Relaxed structures from a DFT study of gaseous IrOCl2; name: dichlorooxoiridium

They can include metastable forms and fragments. An ion may have rearranged or come apart. Learned potentials proposed many of the starting structures.

The neutral form of IrOCl2 (2 Cl, 1 Ir and 1 O atoms, doublet), relaxed in ωB97X-D3(BJ):
4
pbc="F F F"
Ir -0.134 -0.043 -0.005
O -1.711 -0.549 -0.068
Cl 1.025 -0.243 1.838
Cl 0.819 0.835 -1.765

The cation of IrOCl2 (2 Cl, 1 Ir and 1 O atoms, charge +1, singlet), relaxed in ωB97X-D3(BJ):
4
pbc="F F F"
Ir -0.207 -0.07 -0.008
O -1.733 -0.585 -0.069
Cl 1.073 -0.168 1.693
Cl 0.868 0.823 -1.616

The anion of IrOCl2 (2 Cl, 1 Ir and 1 O atoms, charge -1, triplet), relaxed in ωB97X-D3(BJ):
4
pbc="F F F"
Ir 0.128 0.047 0.01
O -1.477 -0.547 -0.101
Cl 0.78 -0.412 2.175
Cl 0.569 0.912 -2.084
